Relaxed surfaces of Zr4SnS8 (R-3m)

Miller indices refer to the conventional cell with roughly a = 7.3 Å, c = 20.8 Å. A slab's termination, or an adsorbate's site, needn't be the most stable one. Unless it was free, the lattice is the bulk crystal's, which may come from another functional.

A (0001) slab (32 S, 4 Sn and 16 Zr atoms), relaxed in RPBE:
52
Lattice="7.3311 0 0 0 12.6979 0 0 0 29.1863" pbc="T T F"
Sn 0 0.045 7.961
S 1.886 1.065 9.447
S 5.445 1.065 9.447
S 0 10.573 9.436
S 0 4.215 9.5
S 3.666 4.176 9.522
S 1.806 7.427 9.52
S 5.525 7.427 9.52
S 3.666 10.588 9.522
Zr 0 2.138 11.006
Zr 1.853 5.293 10.965
Zr 5.478 5.293 10.965
Zr 0 8.413 11.049
Zr 3.666 8.436 10.979
Zr 1.856 11.629 11.031
Zr 5.476 11.629 11.031
Zr 3.666 2.162 11.114
S 0 0.003 12.456
S 0 6.325 12.544
S 3.666 6.341 12.482
S 1.799 3.197 12.569
S 5.532 3.197 12.569
S 1.85 9.529 12.566
S 5.481 9.529 12.566
S 3.666 12.659 12.588
Sn 3.666 10.504 14.549
Sn 0 4.31 14.637
S 0 2.155 16.599
S 1.815 5.285 16.621
S 5.516 5.285 16.621
S 3.666 8.489 16.642
S 1.867 11.618 16.617
S 5.464 11.618 16.617
S 3.666 2.113 16.73
S 0 8.473 16.705
Zr 3.666 6.402 18.137
Zr 0 12.653 18.072
Zr 1.81 3.185 18.155
Zr 5.521 3.185 18.155
Zr 0 6.378 18.208
Zr 1.813 9.522 18.222
Zr 5.518 9.522 18.222
Zr 3.666 12.676 18.18
S 1.779 1.051 19.74
S 5.552 1.051 19.74
S 0 4.226 19.664
S 1.859 7.387 19.666
S 5.472 7.387 19.666
S 0 10.638 19.665
S 3.666 10.599 19.686
S 3.666 4.241 19.75
Sn 3.666 2.072 21.225

A (0001) slab with H added as an adsorbate (1 H, 32 S, 4 Sn and 16 Zr atoms), relaxed in RPBE with the first 43 atoms held:
53
Lattice="7.3311 0 0 0 12.6979 0 0 0 29.1863" pbc="T T F"
Sn 0 0.045 6.711
S 1.886 1.065 8.197
S 5.445 1.065 8.197
S 0 4.215 8.25
S 0 10.573 8.186
S 3.666 4.176 8.272
S 1.806 7.427 8.27
S 5.525 7.427 8.27
S 3.666 10.588 8.272
Zr 1.853 5.293 9.715
Zr 5.478 5.293 9.715
Zr 3.666 8.436 9.729
Zr 0 2.138 9.756
Zr 0 8.413 9.799
Zr 1.856 11.629 9.781
Zr 5.476 11.629 9.781
Zr 3.666 2.162 9.864
S 0 0.003 11.206
S 3.666 6.341 11.232
S 1.799 3.197 11.319
S 5.532 3.197 11.319
S 0 6.325 11.294
S 1.85 9.529 11.316
S 5.481 9.529 11.316
S 3.666 12.659 11.338
Sn 3.666 10.504 13.299
Sn 0 4.31 13.387
S 0 2.155 15.349
S 1.815 5.285 15.371
S 5.516 5.285 15.371
S 3.666 8.489 15.392
S 1.867 11.618 15.367
S 5.464 11.618 15.367
S 3.666 2.113 15.48
S 0 8.473 15.455
Zr 0 12.653 16.822
Zr 1.81 3.185 16.905
Zr 5.521 3.185 16.905
Zr 3.666 6.402 16.887
Zr 3.666 12.676 16.93
Zr 0 6.378 16.958
Zr 1.813 9.522 16.972
Zr 5.518 9.522 16.972
S 5.537 1.039 18.349
S 7.328 4.234 18.383
S 1.855 7.389 18.413
S 5.472 7.386 18.413
S 0.006 10.636 18.409
S 3.665 10.587 18.424
S 1.828 1.054 18.452
S 3.668 4.224 18.458
Sn 2.944 2.524 20.469
H 1.416 3.394 20.849

A (0001) slab (32 S, 4 Sn and 16 Zr atoms), relaxed in RPBE with the first 43 atoms held:
52
Lattice="7.3311 0 0 0 12.6979 0 0 0 29.1863" pbc="T T F"
Sn 0 0.045 6.711
S 1.886 1.065 8.197
S 5.445 1.065 8.197
S 0 4.215 8.25
S 0 10.573 8.186
S 3.666 4.176 8.272
S 1.806 7.427 8.27
S 5.525 7.427 8.27
S 3.666 10.588 8.272
Zr 1.853 5.293 9.715
Zr 5.478 5.293 9.715
Zr 3.666 8.436 9.729
Zr 0 2.138 9.756
Zr 0 8.413 9.799
Zr 1.856 11.629 9.781
Zr 5.476 11.629 9.781
Zr 3.666 2.162 9.864
S 0 0.003 11.206
S 3.666 6.341 11.232
S 1.799 3.197 11.319
S 5.532 3.197 11.319
S 0 6.325 11.294
S 1.85 9.529 11.316
S 5.481 9.529 11.316
S 3.666 12.659 11.338
Sn 3.666 10.504 13.299
Sn 0 4.31 13.387
S 0 2.155 15.349
S 1.815 5.285 15.371
S 5.516 5.285 15.371
S 3.666 8.489 15.392
S 1.867 11.618 15.367
S 5.464 11.618 15.367
S 3.666 2.113 15.48
S 0 8.473 15.455
Zr 0 12.653 16.822
Zr 1.81 3.185 16.905
Zr 5.521 3.185 16.905
Zr 3.666 6.402 16.887
Zr 3.666 12.676 16.93
Zr 0 6.378 16.958
Zr 1.813 9.522 16.972
Zr 5.518 9.522 16.972
S 5.539 1.033 18.358
S 1.854 7.398 18.418
S 5.475 7.399 18.415
S 0.001 10.628 18.404
S 3.663 10.586 18.421
S 1.8 1.013 18.46
S 7.313 4.238 18.501
S 3.688 4.27 18.463
Sn 1.876 3.137 20.084

A (0001) slab with H added as an adsorbate (1 H, 32 S, 4 Sn and 16 Zr atoms), relaxed in r2SCAN with the first 43 atoms held:
53
Lattice="7.2799 0 0 0 12.6092 0 0 0 28.6983" pbc="T T F"
Sn 0 0.047 6.62
S 1.851 1.054 8.104
S 5.429 1.054 8.104
S 0 10.531 8.104
S 0 4.185 8.156
S 3.64 4.155 8.162
S 1.798 7.387 8.165
S 5.482 7.387 8.165
S 3.64 10.536 8.191
Zr 1.843 5.262 9.593
Zr 5.437 5.262 9.593
Zr 3.64 8.393 9.614
Zr 0 2.124 9.663
Zr 3.64 2.134 9.725
Zr 0 8.382 9.664
Zr 1.841 11.568 9.693
Zr 5.439 11.568 9.693
S 0 0.016 11.117
S 0 6.298 11.149
S 3.64 6.304 11.102
S 1.802 3.186 11.188
S 5.477 3.186 11.188
S 1.832 9.46 11.187
S 5.448 9.46 11.187
S 3.64 12.591 11.228
Sn 0 4.276 13.106
Sn 3.64 10.435 13.092
S 0 2.12 14.97
S 1.808 5.251 15.012
S 5.472 5.251 15.012
S 3.64 8.413 15.049
S 1.838 11.524 15.011
S 5.442 11.524 15.011
S 3.64 2.085 15.081
S 0 8.407 15.096
Zr 1.799 3.143 16.505
Zr 5.481 3.143 16.505
Zr 3.64 6.329 16.534
Zr 0 12.576 16.473
Zr 3.64 12.587 16.535
Zr 0 6.318 16.584
Zr 1.797 9.449 16.606
Zr 5.482 9.449 16.606
S 5.485 1.033 17.959
S 7.275 4.182 17.975
S 1.838 7.327 18.031
S 5.438 7.325 18.029
S 3.639 10.515 18.029
S 0.006 10.555 18.029
S 1.826 1.047 18.059
S 3.644 4.165 18.055
Sn 2.954 2.484 20.019
H 1.446 3.368 20.321

A (0001) slab (32 S, 4 Sn and 16 Zr atoms), relaxed in r2SCAN with the first 43 atoms held:
52
Lattice="7.2799 0 0 0 12.6092 0 0 0 28.6983" pbc="T T F"
Sn 0 0.047 6.62
S 1.851 1.054 8.104
S 5.429 1.054 8.104
S 0 10.531 8.104
S 0 4.185 8.156
S 3.64 4.155 8.162
S 1.798 7.387 8.165
S 5.482 7.387 8.165
S 3.64 10.536 8.191
Zr 1.843 5.262 9.593
Zr 5.437 5.262 9.593
Zr 3.64 8.393 9.614
Zr 0 2.124 9.663
Zr 3.64 2.134 9.725
Zr 0 8.382 9.664
Zr 1.841 11.568 9.693
Zr 5.439 11.568 9.693
S 0 0.016 11.117
S 0 6.298 11.149
S 3.64 6.304 11.102
S 1.802 3.186 11.188
S 5.477 3.186 11.188
S 1.832 9.46 11.187
S 5.448 9.46 11.187
S 3.64 12.591 11.228
Sn 0 4.276 13.106
Sn 3.64 10.435 13.092
S 0 2.12 14.97
S 1.808 5.251 15.012
S 5.472 5.251 15.012
S 3.64 8.413 15.049
S 1.838 11.524 15.011
S 5.442 11.524 15.011
S 3.64 2.085 15.081
S 0 8.407 15.096
Zr 1.799 3.143 16.505
Zr 5.481 3.143 16.505
Zr 3.64 6.329 16.534
Zr 0 12.576 16.473
Zr 3.64 12.587 16.535
Zr 0 6.318 16.584
Zr 1.797 9.449 16.606
Zr 5.482 9.449 16.606
S 5.488 1.027 17.972
S 1.837 7.333 18.037
S 5.441 7.336 18.031
S 0.002 10.546 18.026
S 3.638 10.513 18.027
S 1.796 1.006 18.065
S 3.659 4.21 18.06
S 7.265 4.186 18.089
Sn 1.86 3.105 19.652
